Relaxed structures from a DFT study of Ni(acac)2 adsorbed on Al/Ni-terminated NiAl(110) precovered with 2.4 CH3 per nm²

They can include metastable forms and reference structures, such as a clean host or a free molecule. Learned potentials proposed many of the starting structures, and made any amorphous part.

A slab (Al56C4H12Ni56), relaxed in rev-vdW-DF2 with the first 56 atoms held:
128
Lattice="14.112 0 0 -4.704 11.6418 0 0 0 22.5" pbc="T T F"
Ni 0 0 6
Ni 7.056 0 6
Al 4.704 0.832 6
Al 11.76 0.832 6
Ni 2.352 1.663 6
Ni 9.408 1.663 6
Al 0 2.495 6
Al 7.056 2.495 6
Ni 4.704 3.326 6
Ni 11.76 3.326 6
Al 2.352 4.158 6
Al 9.408 4.158 6
Ni 0 4.989 6
Ni 7.056 4.989 6
Al -2.352 5.821 6
Al 4.704 5.821 6
Ni 2.352 6.652 6
Ni 9.408 6.652 6
Al 0 7.484 6
Al 7.056 7.484 6
Ni -2.352 8.316 6
Ni 4.704 8.316 6
Al 2.352 9.147 6
Al 9.408 9.147 6
Ni 0 9.979 6
Ni 7.056 9.979 6
Al -2.352 10.81 6
Al 4.704 10.81 6
Ni 3.528 0 8.037
Ni 10.584 0 8.037
Al 1.176 0.832 8.037
Al 8.232 0.832 8.037
Ni 5.88 1.663 8.037
Ni 12.936 1.663 8.037
Al 3.528 2.495 8.037
Al 10.584 2.495 8.037
Ni 1.176 3.326 8.037
Ni 8.232 3.326 8.037
Al -1.176 4.158 8.037
Al 5.88 4.158 8.037
Ni 3.528 4.989 8.037
Ni 10.584 4.989 8.037
Al 1.176 5.821 8.037
Al 8.232 5.821 8.037
Ni -1.176 6.652 8.037
Ni 5.88 6.652 8.037
Al 3.528 7.484 8.037
Al 10.584 7.484 8.037
Ni 1.176 8.316 8.037
Ni 8.232 8.316 8.037
Al -1.176 9.147 8.037
Al 5.88 9.147 8.037
Ni -3.528 9.979 8.037
Ni 3.528 9.979 8.037
Al 1.176 10.81 8.037
Al 8.232 10.81 8.037
Ni 2.328 1.651 10.036
Ni 9.417 1.669 10.016
Al 7.074 2.508 10.037
Ni 4.712 3.334 10.021
Ni 11.753 3.314 10.045
Al 2.352 4.157 10.034
Ni -0.008 4.981 10.021
Ni 7.063 5.001 10.045
Al 11.742 5.807 10.037
Ni 9.399 6.646 10.016
Ni 2.376 6.665 10.035
Al 2.356 9.166 10.036
Ni 7.056 9.979 10.025
Al -2.356 10.791 10.036
Ni -0.001 0.004 10.053
Al 4.683 0.818 10.142
Al 11.749 0.825 10.055
Al -0.018 2.505 10.06
Al 9.408 4.158 10.067
Al 4.722 5.81 10.059
Al 0.021 7.497 10.142
Al 7.067 7.49 10.054
Ni -2.319 8.32 10.143
Ni 4.705 8.312 10.053
Al 9.414 9.142 10.067
Al 4.698 10.815 10.068
Ni 2.319 11.637 10.144
Ni 0 9.978 10.309
Ni 10.586 0.001 11.99
Ni 12.898 1.648 11.979
Ni 5.971 1.809 11.962
Ni 1.183 3.341 11.961
Ni 8.24 3.35 11.993
Ni 3.522 4.974 11.96
Ni 10.576 4.965 11.993
Ni -1.267 6.505 11.963
Ni 5.919 6.667 11.979
Ni 8.23 8.315 11.99
Ni 1.387 8.375 12.031
Ni -3.566 9.981 11.993
Ni 3.566 9.975 11.993
Ni -1.388 11.581 12.033
Al 8.286 0.863 12.144
Al 3.537 2.516 12.1
Al 1.168 5.799 12.099
Al 10.529 7.452 12.143
Al 1.096 0.906 12.155
Al 10.57 2.491 12.206
Al -1.178 4.102 12.211
Al 5.883 4.212 12.211
Al 8.246 5.823 12.206
Al 3.608 7.409 12.155
Al 5.918 9.154 12.165
Al 8.194 10.803 12.165
Al -1.138 9.02 12.34
Al 1.137 10.936 12.342
C 2.683 8.53 13.76
C -2.681 11.428 13.761
H 1.638 8.509 14.136
H 3.132 9.487 14.089
H -3.129 10.47 14.092
H -1.637 11.45 14.139
H 1.494 0.572 14.339
H 3.211 7.744 14.339
C -1.149 8.47 14.303
C 1.145 11.474 14.308
H 5.587 0.896 14.436
H -0.905 7.401 14.424
H -2.14 8.627 14.758
H 2.14 11.331 14.759
H -0.409 9.044 14.883
H 0.417 10.883 14.886

A slab (Al56C4H12Ni56), relaxed in rev-vdW-DF2 with the first 56 atoms held:
128
Lattice="14.112 0 0 -4.704 11.6418 0 0 0 22.5" pbc="T T F"
Ni 0 0 6
Ni 7.056 0 6
Al 4.704 0.832 6
Al 11.76 0.832 6
Ni 2.352 1.663 6
Ni 9.408 1.663 6
Al 0 2.495 6
Al 7.056 2.495 6
Ni 4.704 3.326 6
Ni 11.76 3.326 6
Al 2.352 4.158 6
Al 9.408 4.158 6
Ni 0 4.989 6
Ni 7.056 4.989 6
Al -2.352 5.821 6
Al 4.704 5.821 6
Ni 2.352 6.652 6
Ni 9.408 6.652 6
Al 0 7.484 6
Al 7.056 7.484 6
Ni -2.352 8.316 6
Ni 4.704 8.316 6
Al 2.352 9.147 6
Al 9.408 9.147 6
Ni 0 9.979 6
Ni 7.056 9.979 6
Al -2.352 10.81 6
Al 4.704 10.81 6
Ni 3.528 0 8.037
Ni 10.584 0 8.037
Al 1.176 0.832 8.037
Al 8.232 0.832 8.037
Ni 5.88 1.663 8.037
Ni 12.936 1.663 8.037
Al 3.528 2.495 8.037
Al 10.584 2.495 8.037
Ni 1.176 3.326 8.037
Ni 8.232 3.326 8.037
Al -1.176 4.158 8.037
Al 5.88 4.158 8.037
Ni 3.528 4.989 8.037
Ni 10.584 4.989 8.037
Al 1.176 5.821 8.037
Al 8.232 5.821 8.037
Ni -1.176 6.652 8.037
Ni 5.88 6.652 8.037
Al 3.528 7.484 8.037
Al 10.584 7.484 8.037
Ni 1.176 8.316 8.037
Ni 8.232 8.316 8.037
Al -1.176 9.147 8.037
Al 5.88 9.147 8.037
Ni -3.528 9.979 8.037
Ni 3.528 9.979 8.037
Al 1.176 10.81 8.037
Al 8.232 10.81 8.037
Ni 2.323 1.651 10.039
Ni 9.409 1.669 10.023
Al 7.073 2.51 10.033
Ni 4.708 3.337 10.022
Ni 11.75 3.323 10.04
Al 2.346 4.156 10.037
Ni 7.064 5.003 10.047
Ni 9.394 6.641 10.006
Ni 2.37 6.667 10.034
Ni 4.705 8.314 10.049
Al 2.365 9.168 10.028
Ni 7.049 9.986 10.024
Al -2.359 10.798 10.03
Ni -0.004 0.01 10.055
Al 4.675 0.825 10.144
Al 11.746 0.833 10.058
Al -0.022 2.516 10.059
Al 9.409 4.159 10.065
Ni -0.018 5.005 10.053
Al -2.352 5.825 10.088
Al 4.721 5.811 10.056
Al 0.009 7.499 10.134
Al 7.065 7.493 10.051
Ni -2.342 8.324 10.112
Al 9.401 9.149 10.063
Al 4.691 10.819 10.071
Ni 2.311 11.638 10.148
Ni 0.023 9.994 10.273
Ni 10.575 0.008 11.992
Ni 12.898 1.661 11.983
Ni 5.965 1.809 11.954
Ni 1.173 3.339 11.969
Ni 8.234 3.353 11.992
Ni 3.53 4.968 11.96
Ni 10.552 4.97 12.001
Ni 5.919 6.671 11.975
Ni 8.212 8.325 11.99
Ni 1.401 8.37 12.006
Ni -3.57 9.986 11.988
Ni 3.553 9.982 12.003
Ni -1.393 11.563 12.04
Al 3.533 2.509 12.111
Al 1.194 5.793 12.097
Ni -1.236 6.573 12.089
Al 3.615 7.405 12.141
Al 10.497 7.46 12.101
Al 1.095 0.905 12.162
Al 8.268 0.866 12.161
Al 10.567 2.497 12.205
Al -1.193 4.124 12.197
Al 5.881 4.212 12.212
Al 8.236 5.829 12.211
Al -1.158 9.05 12.214
Al 5.909 9.162 12.161
Al 8.185 10.814 12.161
Al 1.119 10.944 12.373
C 2.71 8.542 13.737
C -2.693 11.361 13.762
C -1.174 8.046 14.018
H -1.115 6.927 14.071
H 1.675 8.51 14.13
H 3.15 9.507 14.063
H -3.143 10.396 14.074
H -1.659 11.388 14.165
H 1.46 0.493 14.337
H 3.259 7.766 14.311
C 1.023 11.267 14.381
H 5.302 0.621 14.584
H -2.094 8.31 14.566
H -0.305 8.393 14.598
H 2.024 11.243 14.838
H 0.395 10.518 14.89

A slab (Al56C4H12Ni56), relaxed in rev-vdW-DF2 with the first 56 atoms held:
128
Lattice="14.112 0 0 -4.704 11.6418 0 0 0 22.5" pbc="T T F"
Ni 0 0 6
Ni 7.056 0 6
Al 4.704 0.832 6
Al 11.76 0.832 6
Ni 2.352 1.663 6
Ni 9.408 1.663 6
Al 0 2.495 6
Al 7.056 2.495 6
Ni 4.704 3.326 6
Ni 11.76 3.326 6
Al 2.352 4.158 6
Al 9.408 4.158 6
Ni 0 4.989 6
Ni 7.056 4.989 6
Al -2.352 5.821 6
Al 4.704 5.821 6
Ni 2.352 6.652 6
Ni 9.408 6.652 6
Al 0 7.484 6
Al 7.056 7.484 6
Ni -2.352 8.316 6
Ni 4.704 8.316 6
Al 2.352 9.147 6
Al 9.408 9.147 6
Ni 0 9.979 6
Ni 7.056 9.979 6
Al -2.352 10.81 6
Al 4.704 10.81 6
Ni 3.528 0 8.037
Ni 10.584 0 8.037
Al 1.176 0.832 8.037
Al 8.232 0.832 8.037
Ni 5.88 1.663 8.037
Ni 12.936 1.663 8.037
Al 3.528 2.495 8.037
Al 10.584 2.495 8.037
Ni 1.176 3.326 8.037
Ni 8.232 3.326 8.037
Al -1.176 4.158 8.037
Al 5.88 4.158 8.037
Ni 3.528 4.989 8.037
Ni 10.584 4.989 8.037
Al 1.176 5.821 8.037
Al 8.232 5.821 8.037
Ni -1.176 6.652 8.037
Ni 5.88 6.652 8.037
Al 3.528 7.484 8.037
Al 10.584 7.484 8.037
Ni 1.176 8.316 8.037
Ni 8.232 8.316 8.037
Al -1.176 9.147 8.037
Al 5.88 9.147 8.037
Ni -3.528 9.979 8.037
Ni 3.528 9.979 8.037
Al 1.176 10.81 8.037
Al 8.232 10.81 8.037
Ni -0.002 0.028 10.042
Ni 9.401 1.66 10.03
Ni 4.707 3.325 10.037
Ni 11.752 3.323 10.032
Al 9.397 4.147 10.043
Al 2.352 4.178 10.049
Ni 7.037 4.985 10.008
Ni 4.699 8.328 10.044
Al 2.359 9.181 10.02
Al -2.351 10.831 10.024
Ni 7.042 0.006 10.055
Al 4.685 0.843 10.079
Al 11.742 0.827 10.056
Ni 2.342 1.665 10.058
Al -0.013 2.531 10.058
Al 7.053 2.498 10.057
Ni -0.003 5.019 10.055
Al -2.343 5.835 10.095
Al 4.702 5.814 10.053
Ni 2.345 6.699 10.052
Ni 9.412 6.658 10.062
Al -0.01 7.502 10.135
Al 7.065 7.49 10.085
Al 9.402 9.157 10.117
Ni -0.016 9.979 10.133
Ni 7.049 9.958 10.055
Al 4.694 10.808 10.084
Ni -2.384 8.345 10.184
Ni 10.557 0.009 11.999
Ni 5.889 1.69 11.993
Ni 12.905 1.693 11.969
Ni 8.233 3.31 11.987
Ni 1.179 3.371 11.981
Ni 10.544 4.942 11.959
Ni 3.534 4.965 11.989
Ni 5.897 6.614 11.982
Ni 1.403 8.365 12.013
Ni 3.52 9.96 12.046
Ni -3.472 10.166 11.983
Ni -1.207 11.63 12.035
Al 8.193 5.746 12.092
Al 1.2 5.826 12.138
Ni -1.239 6.616 12.108
Al 3.629 7.397 12.122
Ni 8.177 8.318 12.098
Al 1.153 10.885 12.143
Al 8.18 10.863 12.105
Al 1.118 0.947 12.152
Al 8.233 0.856 12.164
Al 3.535 2.518 12.159
Al 10.571 2.488 12.198
Al -1.193 4.154 12.192
Al 5.879 4.151 12.2
Al 10.492 7.445 12.198
Al -1.151 9.097 12.202
Al 5.862 9.148 12.184
C 2.012 9.63 13.727
C -2.783 11.32 13.738
C 9.452 7.88 13.963
C -1.144 8.1 14.016
H 8.396 8.257 14.039
H -1.098 6.979 14.077
H 1.686 8.631 14.087
H 3.055 9.758 14.09
H -3.201 10.36 14.102
H -1.725 11.361 14.08
H 1.399 0.461 14.327
H 1.415 10.366 14.307
H 9.451 6.926 14.514
H 10.04 8.616 14.53
H -2.036 8.378 14.595
H -0.254 8.433 14.568

A slab (Al56C4H12Ni56), relaxed in rev-vdW-DF2 with the first 56 atoms held:
128
Lattice="14.112 0 0 -4.704 11.6418 0 0 0 22.5" pbc="T T F"
Ni 0 0 6
Ni 7.056 0 6
Al 4.704 0.832 6
Al 11.76 0.832 6
Ni 2.352 1.663 6
Ni 9.408 1.663 6
Al 0 2.495 6
Al 7.056 2.495 6
Ni 4.704 3.326 6
Ni 11.76 3.326 6
Al 2.352 4.158 6
Al 9.408 4.158 6
Ni 0 4.989 6
Ni 7.056 4.989 6
Al -2.352 5.821 6
Al 4.704 5.821 6
Ni 2.352 6.652 6
Ni 9.408 6.652 6
Al 0 7.484 6
Al 7.056 7.484 6
Ni -2.352 8.316 6
Ni 4.704 8.316 6
Al 2.352 9.147 6
Al 9.408 9.147 6
Ni 0 9.979 6
Ni 7.056 9.979 6
Al -2.352 10.81 6
Al 4.704 10.81 6
Ni 3.528 0 8.037
Ni 10.584 0 8.037
Al 1.176 0.832 8.037
Al 8.232 0.832 8.037
Ni 5.88 1.663 8.037
Ni 12.936 1.663 8.037
Al 3.528 2.495 8.037
Al 10.584 2.495 8.037
Ni 1.176 3.326 8.037
Ni 8.232 3.326 8.037
Al -1.176 4.158 8.037
Al 5.88 4.158 8.037
Ni 3.528 4.989 8.037
Ni 10.584 4.989 8.037
Al 1.176 5.821 8.037
Al 8.232 5.821 8.037
Ni -1.176 6.652 8.037
Ni 5.88 6.652 8.037
Al 3.528 7.484 8.037
Al 10.584 7.484 8.037
Ni 1.176 8.316 8.037
Ni 8.232 8.316 8.037
Al -1.176 9.147 8.037
Al 5.88 9.147 8.037
Ni -3.528 9.979 8.037
Ni 3.528 9.979 8.037
Al 1.176 10.81 8.037
Al 8.232 10.81 8.037
Ni 0.007 0.009 10.045
Al 4.697 0.813 10.045
Ni 2.35 1.654 10.037
Ni 11.761 3.336 10.037
Al 9.415 4.177 10.045
Ni -0.007 4.981 10.046
Al 4.7 5.811 10.048
Ni -2.352 8.316 10.025
Al 4.708 10.82 10.048
Ni 7.054 0.009 10.084
Al 11.759 0.818 10.086
Ni 9.402 1.689 10.074
Al 0 2.495 10.062
Al 7.056 2.495 10.114
Ni 4.71 3.3 10.075
Al 2.353 4.171 10.086
Ni 7.058 4.98 10.085
Al 11.754 5.817 10.088
Ni 2.354 6.652 10.054
Ni 9.413 6.663 10.054
Al -0.008 7.466 10.055
Al 7.041 7.475 10.086
Ni 4.704 8.316 10.085
Al 2.367 9.156 10.086
Al 9.416 9.165 10.055
Ni -0.005 9.968 10.054
Ni 7.054 9.979 10.054
Al -2.345 10.814 10.088
Ni 3.524 0.012 12.046
Ni 12.973 1.661 12.001
Ni 1.14 3.328 12.001
Ni 10.588 4.977 12.046
Ni -1.181 6.64 12.004
Ni 1.116 8.29 11.983
Ni 8.293 8.341 11.984
Ni -3.522 9.991 12.004
Al 8.22 0.909 12.106
Ni 5.781 1.595 12.068
Al 3.441 2.537 12.09
Al 10.671 2.452 12.09
Ni 8.331 3.394 12.067
Al 5.892 4.08 12.106
Ni 3.539 5.045 12.053
Al 8.226 5.895 12.11
Ni 5.796 6.586 12.07
Al 3.454 7.569 12.122
Al 5.954 9.062 12.122
Ni 3.612 10.045 12.07
Al 1.182 10.735 12.11
Ni 5.869 11.585 12.053
Al 1.175 0.833 12.207
Al -1.175 4.156 12.207
Al 1.162 5.816 12.197
Al 10.612 7.515 12.169
Al -1.204 9.116 12.169
Al 8.246 10.815 12.197
C 5.183 0.285 13.774
C 8.929 4.703 13.774
C 5.175 5.268 13.772
C 4.236 11.365 13.771
H 4.134 0.198 14.124
H 5.554 1.278 14.12
H 8.558 3.711 14.119
H 9.978 4.79 14.125
H 4.123 5.189 14.12
H 5.558 6.252 14.123
H 3.851 10.381 14.124
H 5.288 11.441 14.12
H 8.382 0.484 14.355
H 5.734 4.508 14.356
H 8.357 5.454 14.356
H 1.05 11.176 14.356

A slab (Al56C14H26Ni57O4, net moment 1.3 μB), relaxed in rev-vdW-DF2 with the first 56 atoms held:
157
Lattice="14.112 0 0 -4.704 11.6418 0 0 0 25" pbc="T T F"
Ni 0 0 6
Ni 7.056 0 6
Al 4.704 0.832 6
Al 11.76 0.832 6
Ni 2.352 1.663 6
Ni 9.408 1.663 6
Al 0 2.495 6
Al 7.056 2.495 6
Ni 4.704 3.326 6
Ni 11.76 3.326 6
Al 2.352 4.158 6
Al 9.408 4.158 6
Ni 0 4.989 6
Ni 7.056 4.989 6
Al -2.352 5.821 6
Al 4.704 5.821 6
Ni 2.352 6.652 6
Ni 9.408 6.652 6
Al 0 7.484 6
Al 7.056 7.484 6
Ni -2.352 8.316 6
Ni 4.704 8.316 6
Al 2.352 9.147 6
Al 9.408 9.147 6
Ni 0 9.979 6
Ni 7.056 9.979 6
Al -2.352 10.81 6
Al 4.704 10.81 6
Ni 3.528 0 8.037
Ni 10.584 0 8.037
Al 1.176 0.832 8.037
Al 8.232 0.832 8.037
Ni 5.88 1.663 8.037
Ni 12.936 1.663 8.037
Al 3.528 2.495 8.037
Al 10.584 2.495 8.037
Ni 1.176 3.326 8.037
Ni 8.232 3.326 8.037
Al -1.176 4.158 8.037
Al 5.88 4.158 8.037
Ni 3.528 4.989 8.037
Ni 10.584 4.989 8.037
Al 1.176 5.821 8.037
Al 8.232 5.821 8.037
Ni -1.176 6.652 8.037
Ni 5.88 6.652 8.037
Al 3.528 7.484 8.037
Al 10.584 7.484 8.037
Ni 1.176 8.316 8.037
Ni 8.232 8.316 8.037
Al -1.176 9.147 8.037
Al 5.88 9.147 8.037
Ni -3.528 9.979 8.037
Ni 3.528 9.979 8.037
Al 1.176 10.81 8.037
Al 8.232 10.81 8.037
Al 11.76 0.832 10.047
Al 7.068 2.469 10.04
Ni 0.013 4.995 10.047
Al 4.703 5.825 10.048
Ni 9.408 6.652 9.993
Al 0.001 7.48 10.048
Ni 4.691 8.31 10.047
Al -2.364 10.836 10.04
Ni 7.056 0.011 10.063
Al 4.704 0.832 10.106
Ni 2.352 1.652 10.063
Ni 9.417 1.675 10.101
Al 0 2.506 10.052
Ni 4.729 3.322 10.064
Ni 11.754 3.318 10.077
Al 9.41 4.147 10.092
Al 2.385 4.159 10.075
Ni 7.058 4.959 10.069
Al -2.324 5.843 10.06
Ni 2.352 6.653 10.068
Al 7.028 7.463 10.061
Ni -2.354 8.347 10.069
Al 2.319 9.146 10.075
Al 9.406 9.158 10.092
Ni -0.025 9.984 10.064
Ni 7.062 9.987 10.077
Al 4.704 10.799 10.052
Ni 9.399 11.63 10.102
Ni 10.638 5.024 11.947
Ni 8.178 8.281 11.947
Ni 10.598 0.036 11.972
Ni 12.922 1.628 11.972
Ni 1.19 3.304 11.982
Ni 8.174 3.298 12.03
Ni -3.47 10.008 12.03
Ni 3.514 10.001 11.982
Ni 5.912 1.705 12.052
Al 3.526 2.493 12.123
Al 5.871 4.183 12.079
Ni 3.575 5.058 12.071
Al 1.219 5.735 12.117
Al 8.279 5.823 12.104
Ni -1.139 6.641 12.058
Ni 5.843 6.665 12.058
Al 10.537 7.482 12.103
Al 3.485 7.57 12.117
Ni 1.129 8.247 12.071
Al -1.167 9.122 12.079
Al 1.178 10.813 12.123
Ni -1.208 11.6 12.052
Al 8.272 0.785 12.169
Al 1.136 0.878 12.168
Al -1.137 4.146 12.162
Al 5.841 9.159 12.163
Al 10.621 2.536 12.365
Al 8.195 10.769 12.366
C 7.505 2.013 13.773
C 5.122 5.264 13.784
C -0.418 8.042 13.784
C -2.8 11.292 13.773
Ni 11.76 0.832 14.106
H 6.459 1.925 14.135
H 7.875 3.022 14.069
H 4.072 5.215 14.142
H 5.538 6.24 14.116
H -0.834 7.065 14.116
H 0.632 8.091 14.142
H -3.17 10.284 14.068
H -1.754 11.381 14.134
O 10.731 2.611 14.29
O 8.085 10.696 14.29
H 1.298 0.361 14.374
H 8.111 1.303 14.375
H 5.669 4.489 14.36
H -0.965 8.816 14.36
H 9.751 5.084 14.516
H 9.067 8.225 14.517
O 10.239 0.144 15.241
O 13.282 1.521 15.238
C 11.084 3.55 15.154
C 7.735 9.758 15.156
H 1.225 3.438 15.269
H 3.481 9.869 15.281
C 10.026 4.561 15.453
C 8.795 8.749 15.455
C -0.714 2.695 15.679
C 12.332 3.647 15.737
C 6.489 9.662 15.743
C 5.421 10.613 15.685
H 9.119 4.048 15.815
H 9.701 9.262 15.814
C 0.651 3.116 16.159
H 10.356 5.295 16.198
H 8.467 8.015 16.201
C 4.058 10.192 16.169
H -1.606 4.535 16.346
H 6.317 8.776 16.355
H 1.178 2.263 16.606
H 3.533 11.046 16.617
H 0.613 3.956 16.865
H 4.098 9.353 16.876

A slab (Al56C14H26Ni57O4, net moment 1.2 μB), relaxed in rev-vdW-DF2 with the first 56 atoms held:
157
Lattice="14.112 0 0 -4.704 11.6418 0 0 0 25" pbc="T T F"
Ni 0 0 6
Ni 7.056 0 6
Al 4.704 0.832 6
Al 11.76 0.832 6
Ni 2.352 1.663 6
Ni 9.408 1.663 6
Al 0 2.495 6
Al 7.056 2.495 6
Ni 4.704 3.326 6
Ni 11.76 3.326 6
Al 2.352 4.158 6
Al 9.408 4.158 6
Ni 0 4.989 6
Ni 7.056 4.989 6
Al -2.352 5.821 6
Al 4.704 5.821 6
Ni 2.352 6.652 6
Ni 9.408 6.652 6
Al 0 7.484 6
Al 7.056 7.484 6
Ni -2.352 8.316 6
Ni 4.704 8.316 6
Al 2.352 9.147 6
Al 9.408 9.147 6
Ni 0 9.979 6
Ni 7.056 9.979 6
Al -2.352 10.81 6
Al 4.704 10.81 6
Ni 3.528 0 8.037
Ni 10.584 0 8.037
Al 1.176 0.832 8.037
Al 8.232 0.832 8.037
Ni 5.88 1.663 8.037
Ni 12.936 1.663 8.037
Al 3.528 2.495 8.037
Al 10.584 2.495 8.037
Ni 1.176 3.326 8.037
Ni 8.232 3.326 8.037
Al -1.176 4.158 8.037
Al 5.88 4.158 8.037
Ni 3.528 4.989 8.037
Ni 10.584 4.989 8.037
Al 1.176 5.821 8.037
Al 8.232 5.821 8.037
Ni -1.176 6.652 8.037
Ni 5.88 6.652 8.037
Al 3.528 7.484 8.037
Al 10.584 7.484 8.037
Ni 1.176 8.316 8.037
Ni 8.232 8.316 8.037
Al -1.176 9.147 8.037
Al 5.88 9.147 8.037
Ni -3.528 9.979 8.037
Ni 3.528 9.979 8.037
Al 1.176 10.81 8.037
Al 8.232 10.81 8.037
Al 11.761 0.841 10.043
Al 7.059 2.479 10.047
Al 2.357 4.152 10.021
Ni 0.002 4.999 10.046
Ni 9.397 6.646 9.975
Ni 2.343 6.661 10.008
Al 7.049 7.477 10.005
Ni 4.69 8.333 10.017
Al 2.348 9.16 10.011
Al -2.359 10.835 10.043
Ni 7.045 0.01 10.055
Ni 14.099 0.003 10.091
Al 4.698 0.838 10.121
Ni 2.353 1.656 10.056
Ni 9.418 1.671 10.085
Al -0.005 2.516 10.053
Ni 4.754 3.345 10.135
Ni 11.744 3.328 10.078
Al 9.386 4.151 10.084
Ni 7.008 4.944 10.142
Al -2.333 5.849 10.061
Al 4.698 5.83 10.081
Al -0.014 7.483 10.092
Ni -2.337 8.363 10.112
Al 9.409 9.162 10.073
Ni -0.036 9.979 10.104
Ni 7.061 9.998 10.078
Al 4.703 10.806 10.053
Ni 3.45 4.987 11.942
Ni 10.603 5.019 11.937
Ni 5.922 6.742 11.94
Ni 1.298 8.333 11.93
Ni 8.156 8.297 11.925
Ni 10.6 0.038 11.963
Ni 12.923 1.644 11.967
Ni 5.931 1.701 12.04
Ni 8.184 3.291 12.012
Ni 1.2 3.362 11.968
Ni -3.509 10.021 11.99
Ni 3.49 9.952 11.963
Al 8.276 0.757 12.14
Al 3.525 2.501 12.137
Al 1.183 5.83 12.144
Al 8.255 5.83 12.115
Ni -1.212 6.631 12.085
Al 10.492 7.486 12.063
Al 1.166 10.811 12.143
Ni -1.236 11.591 12.066
Al 1.136 0.91 12.156
Al -1.15 4.156 12.16
Al 3.558 7.469 12.173
Al -1.13 9.084 12.223
Al 5.828 9.178 12.169
Al 10.61 2.536 12.363
Al 8.199 10.785 12.361
Al 5.803 4.283 12.457
C 7.525 1.954 13.725
C -2.789 11.302 13.736
H 7.904 2.961 14.012
C -1.092 8.077 14.038
H -3.202 10.3 13.999
Ni 11.765 0.836 14.099
H 6.485 1.884 14.108
H -1.126 6.96 14.105
H -1.751 11.338 14.133
H 1.322 0.373 14.349
H 8.13 1.248 14.334
O 10.735 2.611 14.281
O 8.093 10.702 14.279
C 5.698 4.519 14.477
H 9.763 5.092 14.492
H 9.08 8.232 14.492
H -0.155 8.369 14.538
H -1.956 8.434 14.624
H 5.049 5.38 14.696
H 6.689 4.72 14.918
H 5.265 3.631 14.968
C 11.093 3.559 15.134
C 7.736 9.753 15.134
O 10.243 0.14 15.222
O 13.291 1.531 15.22
H 1.234 3.467 15.251
H 3.486 9.842 15.266
C 10.036 4.571 15.431
C 8.795 8.743 15.432
C -0.701 2.707 15.655
C 12.345 3.662 15.707
C 6.486 9.651 15.71
C 5.421 10.607 15.66
H 9.128 4.062 15.793
H 9.694 9.255 15.81
C 0.662 3.128 16.135
C 4.06 10.188 16.147
H 10.367 5.308 16.173
H 8.459 7.998 16.163
H -1.589 4.554 16.309
H 6.308 8.756 16.307
H 1.194 2.272 16.57
H 3.529 11.047 16.577
H 0.622 3.958 16.852
H 4.103 9.362 16.869
